Relaxed point defects in NiSi2 (Fm-3m)

Each is one defect in a periodic cell, named by the atoms that it adds and removes. Nearby atoms may have rearranged, and its site needn't be the most stable one. Unless it was free, the lattice is the bulk crystal's, which may come from another functional.

Zn in place of one Ni atom (Ni15Si32Zn), relaxed in r2SCAN:
48
Lattice="-5.3845 5.3845 -5.3845 5.3845 5.3845 -5.3845 5.3845 -5.3845 -5.3845" pbc="T T T"
Si 4.045 4.045 -12.107
Ni 2.711 2.711 -10.769
Si 4.047 1.34 -9.429
Si 6.722 1.34 -9.429
Si 1.406 1.406 -9.363
Si 1.34 4.047 -9.429
Si 4.045 4.045 -9.431
Si 1.34 6.722 -9.429
Ni 2.711 0 -8.058
Ni 8.058 0 -8.058
Ni 0 2.711 -8.058
Ni 5.384 2.673 -8.095
Ni 2.673 5.384 -8.095
Ni 0 8.058 -8.058
Si 3.978 3.978 -6.791
Si 1.34 -1.34 -6.722
Si 4.045 -1.338 -6.724
Si 6.724 -1.338 -6.724
Si -1.34 1.34 -6.722
Si 1.34 1.34 -6.722
Si 4.045 1.338 -6.724
Si 6.724 1.338 -6.724
Si -1.338 4.045 -6.724
Si 1.338 4.045 -6.724
Si -1.338 6.724 -6.724
Si 1.338 6.724 -6.724
Ni 2.673 -2.673 -5.384
Ni 0 0 -5.384
Ni 5.384 0 -5.384
Ni -2.673 2.673 -5.384
Ni 2.673 2.673 -5.384
Ni 0 5.384 -5.384
Si 3.978 -3.978 -3.978
Si 1.34 -1.34 -4.047
Si 4.045 -1.338 -4.045
Si -1.34 1.34 -4.047
Si 1.34 1.34 -4.047
Si 4.045 1.338 -4.045
Si -3.978 3.978 -3.978
Si -1.338 4.045 -4.045
Si 1.338 4.045 -4.045
Si 3.978 3.978 -3.978
Ni 2.711 0 -2.711
Ni 0 2.711 -2.711
Si 1.406 -1.406 -1.406
Si -1.406 1.406 -1.406
Si 1.406 1.406 -1.406
Zn 0 0 0

Zn in place of one Si atom (Ni16Si31Zn), relaxed in r2SCAN:
48
Lattice="-5.3845 5.3845 -5.3845 5.3845 5.3845 -5.3845 5.3845 -5.3845 -5.3845" pbc="T T T"
Si 1.346 1.346 -12.081
Si 4.064 4.064 -12.141
Ni 5.386 0.009 -10.76
Ni 8.075 2.683 -10.76
Ni 2.751 2.751 -10.828
Ni 0.009 5.386 -10.76
Ni 2.683 8.075 -10.76
Si 1.346 -1.313 -9.423
Si -1.313 1.346 -9.423
Zn 1.346 1.346 -9.423
Si 4.005 1.346 -9.423
Si 6.731 1.346 -9.423
Si 1.346 4.005 -9.423
Si 4.043 4.043 -9.427
Si 1.346 6.731 -9.423
Ni 8.075 0.009 -8.086
Ni 5.386 2.683 -8.086
Ni 2.683 5.386 -8.086
Ni 0.009 8.075 -8.086
Ni 2.751 -0.059 -8.018
Ni -0.059 2.751 -8.018
Si 1.346 1.346 -6.764
Si 4.012 4.012 -6.757
Si 1.35 -1.351 -6.726
Si 4.064 -1.372 -6.704
Si 6.735 -1.341 -6.735
Si 4.043 1.342 -6.726
Si 6.731 1.346 -6.731
Si -1.351 1.35 -6.726
Si 1.342 4.043 -6.726
Si 6.726 4.034 -6.735
Si -1.372 4.064 -6.704
Si -1.341 6.735 -6.735
Si 1.346 6.731 -6.731
Si 4.034 6.726 -6.735
Ni 0.009 0.009 -5.383
Ni 2.683 2.683 -5.383
Ni 5.326 5.326 -5.443
Si 1.346 -1.346 -4.038
Si 4.034 -1.341 -4.034
Si -1.346 1.346 -4.038
Si 1.346 1.346 -4.038
Si 4.038 1.346 -4.038
Si -1.341 4.034 -4.034
Si 1.346 4.038 -4.038
Si 4.034 4.034 -4.042
Ni 2.683 0.009 -2.694
Ni 0.009 2.683 -2.694
